Relaxed crystal structures

Ta4Co25 (I-43m), relaxed in r2SCAN:
{"group": "I-43m", "cell": {"a": 8.767}, "sites": [["Ta", "8c", 0.1799, 0.1799, 0.1799], ["Co", "2a", 0, 0, 0], ["Co", "24g", 0.0919, 0.0919, 0.7161], ["Co", "24g", 0.1415, 0.1415, 0.4653]]}

LiTaCo2 (Fm-3m), relaxed in r2SCAN:
{"group": "Fm-3m", "cell": {"a": 5.848}, "sites": [["Li", "4a", 0, 0, 0], ["Ta", "4b", 0.5, 0.5, 0.5], ["Co", "8c", 0.25, 0.25, 0.25]]}

TaMnCo6 (Fm-3m), relaxed in r2SCAN:
{"group": "Fm-3m", "cell": {"a": 7.256}, "sites": [["Ta", "4a", 0, 0, 0], ["Mn", "4b", 0.5, 0.5, 0.5], ["Co", "24d", 0, 0.25, 0.25]]}

Ta5Co24 (I-43m), relaxed in r2SCAN:
{"group": "I-43m", "cell": {"a": 8.824}, "sites": [["Ta", "8c", 0.1872, 0.1872, 0.1872], ["Ta", "2a", 0, 0, 0], ["Co", "24g", 0.0909, 0.0909, 0.7153], ["Co", "24g", 0.1415, 0.1415, 0.4667]]}
